Relaxed crystal structures

PtBi2 (Pa-3), relaxed in PBE:
{"group": "Pa-3", "cell": {"a": 6.831}, "sites": [["Pt", "4a", 0, 0, 0], ["Bi", "8c", 0.3702, 0.3702, 0.3702]]}

PtSb2 (Pa-3), relaxed in PBE:
{"group": "Pa-3", "cell": {"a": 6.553}, "sites": [["Pt", "4a", 0, 0, 0], ["Sb", "8c", 0.3748, 0.3748, 0.3748]]}

IrSb2 (Pa-3), relaxed in PBE:
{"group": "Pa-3", "cell": {"a": 6.488}, "sites": [["Ir", "4a", 0, 0, 0], ["Sb", "8c", 0.3718, 0.3718, 0.3718]]}

BaC2 (Pa-3), relaxed in PBE:
{"group": "Pa-3", "cell": {"a": 6.551}, "sites": [["Ba", "4a", 0, 0, 0], ["C", "8c", 0.4444, 0.4444, 0.4444]]}

IrTe2 (Pa-3), relaxed in PBE:
{"group": "Pa-3", "cell": {"a": 6.541}, "sites": [["Ir", "4a", 0, 0, 0], ["Te", "8c", 0.3668, 0.3668, 0.3668]]}

OsSn2 (Fm-3m), relaxed in PBE:
{"group": "Fm-3m", "cell": {"a": 6.428}, "sites": [["Os", "4a", 0, 0, 0], ["Sn", "8c", 0.25, 0.25, 0.25]]}
